Relaxed structures from a DFT study of the aqueous equilibrium [AlCl2(H2O)4]⁺ ⇌ [AlCl2(OH)(H2O)3] + H⁺

They can include metastable forms and fragments. Learned potentials proposed many of the starting structures.

A dissolved species (1 Al, 2 Cl, 8 H and 4 O atoms, charge +1, singlet), relaxed in B3LYP-D4 in a continuum of water:
15
pbc="F F F"
Al 0.246 -0.455 -0.159
Cl 2.332 -0.947 -0.878
Cl -0.688 -2.464 -0.539
O 0.895 1.34 0.256
O 0.629 -0.911 1.692
O -0.368 0.218 -1.887
O -1.455 0.312 0.516
H 0.271 2.083 0.32
H 0.135 -1.627 2.128
H -0.493 -0.411 -2.619
H -2.191 0.419 -0.111
H 0.045 1.015 -2.262
H 0.762 -0.204 2.348
H -1.836 -0.037 1.34
H 1.717 1.668 -0.146

A dissolved species (1 Al, 2 Cl, 6 H and 3 O atoms, charge +1, singlet), relaxed in B3LYP-D4 in a continuum of water:
12
pbc="F F F"
Al 0.544 0.014 -0.063
Cl 1.478 -1.325 -1.489
Cl 1.651 1.423 1.16
O 0.636 -1.341 1.334
O -1.31 -0.052 0.128
O 0.256 1.359 -1.439
H 0.367 -1.129 2.246
H 0.34 -2.252 1.158
H -1.94 0.53 -0.331
H -1.786 -0.585 0.79
H -0.153 1.116 -2.289
H -0.083 2.241 -1.204

A dissolved species (1 Al, 2 Cl, 8 H and 4 O atoms, charge +1, singlet), relaxed in B3LYP-D4 in a continuum of water:
15
pbc="F F F"
Al 0.019 -0.109 -0.009
Cl -2.199 -0.494 -0.147
Cl 2.24 0.26 0.13
O -0.282 1.126 1.48
O 0.187 -1.587 1.257
O 0.329 -1.374 -1.464
O -0.152 1.346 -1.306
H -0.405 -1.598 -2.063
H -1.013 1.785 -1.422
H 0.958 -1.617 1.85
H 0.397 1.79 1.692
H -0.59 -1.844 1.784
H 0.53 2.038 -1.348
H 1.128 -1.281 -2.012
H -1.148 1.561 1.577

A dissolved species (1 Al, 2 Cl, 8 H and 4 O atoms, charge +1, singlet), relaxed in B3LYP-D4 in a continuum of water:
15
pbc="F F F"
Al -0.002 -0.001 -0.001
Cl 2.073 0.649 -0.597
Cl -2.077 -0.65 0.595
O -0.384 1.81 0.633
O -0.653 0.44 -1.792
O 0.652 -0.441 1.789
O 0.382 -1.811 -0.634
H 0.148 2.553 0.3
H -1.305 2.118 0.69
H -1.599 0.633 -1.919
H -0.154 1.077 -2.332
H 1.597 -0.636 1.913
H 0.153 -1.073 2.336
H -0.138 -2.557 -0.286
H 1.306 -2.111 -0.695

A dissolved species (1 Al, 2 Cl, 8 H and 4 O atoms, charge +1, singlet), relaxed in B3LYP-D4 in a continuum of water:
15
pbc="F F F"
Al 0.014 -0.11 -0.009
Cl -2.206 -0.476 -0.151
Cl 2.239 0.236 0.135
O -0.278 1.13 1.478
O 0.165 -1.59 1.258
O 0.316 -1.377 -1.465
O -0.142 1.345 -1.308
H -0.422 -1.603 -2.056
H -0.985 1.825 -1.388
H 0.935 -1.627 1.852
H 0.424 1.762 1.712
H -0.616 -1.837 1.784
H 0.57 2.005 -1.37
H 1.11 -1.286 -2.019
H -1.125 1.604 1.546

A dissolved species with 12 outer waters (1 Al, 2 Cl, 32 H and 16 O atoms, charge +1, singlet), relaxed in B3LYP-D4 in a continuum of water:
51
pbc="F F F"
Al -0.098 -0.041 0.503
Cl -2.355 -0.641 1.106
Cl 2.181 0.497 0.18
O -0.097 1.19 1.989
O 0.435 -1.479 1.603
O -0.125 -1.169 -1.016
O -0.748 1.33 -0.613
H 0.298 -2.076 -0.953
H -1.432 1.219 -1.333
H 1.317 -1.943 1.54
H 0.553 1.94 1.947
H 0.022 -1.634 2.498
H -0.419 2.274 -0.61
H 0.174 -0.766 -1.892
H -0.974 1.61 2.221
O -1.429 0.43 -4.92
H -1.269 1.215 -5.465
H -1.932 0.756 -4.136
O -2.592 1.049 -2.512
H -3.032 0.185 -2.288
H -3.287 1.723 -2.45
O -3.521 -1.373 -1.765
H -3.231 -1.289 -0.832
H -4.483 -1.485 -1.718
O 0.728 -0.141 -3.284
H -0.002 0.038 -3.924
H 1.105 0.744 -3.076
O 2.674 -2.838 1.266
H 2.927 -3.499 1.962
H 3.463 -2.303 1.092
O -0.866 -1.844 3.889
H -1.736 -1.525 3.591
H -0.605 -1.226 4.59
O 1.932 2.264 -2.434
H 2.179 1.759 -1.63
H 1.312 2.929 -2.077
O 0.247 3.774 -0.629
H -0.378 4.515 -0.617
H 0.716 3.796 0.237
O 3.218 -4.693 3.171
H 3.838 -5.378 2.874
H 3.623 -4.33 3.974
O 1.527 3.352 1.787
H 1.543 3.975 2.531
H 2.452 3.09 1.646
O -2.505 2.205 2.539
H -2.689 3.014 2.036
H -2.975 1.498 2.057
O 1.046 -3.545 -0.847
H 1.73 -3.397 -0.153
H 1.538 -3.757 -1.654

A dissolved species (1 Al, 2 Cl, 5 H and 3 O atoms, singlet), relaxed in B3LYP-D4 in a continuum of water:
11
pbc="F F F"
Al 0.114 -0.047 0.104
Cl 0.576 -1.083 1.99
Cl 0.904 2.01 -0.005
O -1.617 0.562 0.928
O 1.756 -0.836 -0.705
O -0.742 -0.723 -1.262
H 2.621 -0.69 -0.285
H -1.601 0.957 1.817
H -1.698 -0.596 -1.313
H -2.194 1.132 0.39
H 1.883 -0.687 -1.658

A dissolved species (1 Al, 2 Cl, 7 H and 4 O atoms, singlet), relaxed in B3LYP-D4 in a continuum of water:
14
pbc="F F F"
Al 0.122 -0.29 0.354
Cl 0.301 -1.883 2.007
Cl 1.35 1.304 1.498
O -0.007 1.113 -1.107
O -1.511 0.504 1.181
O 1.831 -0.858 -0.501
O -0.854 -1.29 -0.767
H 2.574 -0.231 -0.482
H -0.796 1.049 -1.672
H -1.459 1.403 1.547
H -1.065 -2.167 -0.423
H 0.083 2.046 -0.854
H -2.316 0.465 0.638
H 1.747 -1.165 -1.42

A dissolved species (1 Al, 2 Cl, 3 H and 2 O atoms, singlet), relaxed in B3LYP-D4 in a continuum of water:
8
pbc="F F F"
Al -0.261 -0.529 0.182
Cl 0.994 -1.181 1.807
Cl -2.346 -0.752 0.645
O 0.119 -1.17 -1.369
O -0.035 1.323 0.042
H 1.043 -1.319 -1.613
H 0.704 1.694 -0.476
H -0.217 1.933 0.78

A dissolved species (1 Al, 2 Cl, 5 H and 3 O atoms, singlet), relaxed in B3LYP-D4 in a continuum of water:
11
pbc="F F F"
Al 0.457 -0.298 -0.187
Cl 2.399 0.512 0.455
Cl 1.073 -0.982 -2.277
O -0.626 1.011 -1.034
O -0.105 -1.844 0.414
O -0.464 0.467 1.43
H -0.714 1.067 -2.001
H 0.069 -2.602 -0.16
H -0.523 -0.139 2.188
H -1.369 1.477 -0.613
H -0.198 1.331 1.785

A dissolved species with 12 outer waters (1 Al, 2 Cl, 31 H and 16 O atoms, singlet), relaxed in B3LYP-D4 in a continuum of water:
50
pbc="F F F"
Al 0.133 -0.171 1.017
Cl 0.173 -1.927 2.626
Cl 1.355 1.268 2.383
O 0.07 1.243 -0.39
O -1.471 0.545 1.806
O 1.857 -0.787 0.317
O -0.775 -1.23 -0.186
H 2.326 -0.117 -0.248
H -0.711 1.126 -0.979
H -1.537 1.534 1.957
H -1.319 -1.924 0.209
H 0.084 2.215 -0.15
H -2.337 0.264 1.408
H 1.747 -1.569 -0.283
O 0.105 3.843 0.185
H -0.097 4.434 -0.556
H 1.056 4.01 0.435
O -1.741 3.169 2.102
H -1.454 3.478 2.974
H -1.076 3.529 1.468
O 2.664 0.956 -1.579
H 1.731 1.231 -1.494
H 2.669 0.241 -2.265
O -2.273 0.32 -1.62
H -1.738 -0.417 -1.189
H -2.378 0.079 -2.552
O 2.632 -1.256 -3.18
H 2.166 -1.206 -4.028
H 2.087 -1.857 -2.622
O -3.777 -0.24 0.634
H -4.57 0.282 0.827
H -3.505 -0.006 -0.284
O 4.244 3.127 -1.103
H 4.199 3.745 -1.849
H 3.721 2.339 -1.39
O 0.512 -4.517 0.628
H 0.535 -3.79 1.282
H -0.451 -4.607 0.429
O -2.225 -4.585 0.143
H -2.409 -4.252 -0.749
H -2.542 -3.874 0.752
O 2.652 3.899 1.018
H 3.246 3.657 0.265
H 2.475 3.053 1.477
O -2.965 -2.634 1.947
H -2.099 -2.37 2.319
H -3.306 -1.827 1.507
O 1.05 -2.724 -1.436
H 0.259 -2.193 -1.145
H 1.012 -3.506 -0.837

A dissolved species with 12 outer waters (1 Al, 2 Cl, 29 H and 15 O atoms, singlet), relaxed in B3LYP-D4 in a continuum of water:
47
pbc="F F F"
Al -0.028 -1.266 -1.494
Cl -1.922 -2.103 -2.345
Cl 1.673 -0.893 -2.887
O 0.248 -0.914 0.242
O -0.736 0.48 -1.768
O 0.598 -3.095 -1.234
H 0.644 -1.647 0.735
H -1.706 0.658 -1.562
H 1.533 -3.144 -0.866
H 0.019 -3.58 -0.576
H -0.21 1.283 -1.473
O -2.984 -2.222 0.805
H -2.937 -2.04 -0.151
H -2.604 -1.422 1.222
O -3.251 1.036 -1.231
H -3.208 1.478 -0.339
H -3.774 0.231 -1.093
O 3.055 -3.172 -0.24
H 3.09 -3.759 0.531
H 3.375 -2.292 0.09
O 0.4 2.028 2.909
H -0.317 1.4 2.678
H 0.635 1.809 3.824
O -1.034 -4.213 0.577
H -0.578 -4.358 1.42
H -1.714 -3.521 0.765
O 4.027 -0.751 0.6
H 4.523 -0.838 1.428
H 3.349 -0.053 0.775
O -1.046 4.124 0.371
H -1.46 4.789 -0.199
H -0.402 3.653 -0.209
O -1.485 -0.01 2.037
H -1.327 -0.531 2.839
H -0.819 -0.331 1.362
O 1.97 1.059 0.821
H 1.597 1.437 1.65
H 1.328 0.333 0.59
O -2.907 2.233 1.166
H -2.4 1.507 1.587
H -2.235 2.915 0.925
O 0.712 2.571 -1.047
H 1.293 2.123 -0.38
H 1.252 2.659 -1.867
O 2.129 2.33 -3.401
H 1.663 2.655 -4.186
H 1.97 1.366 -3.399
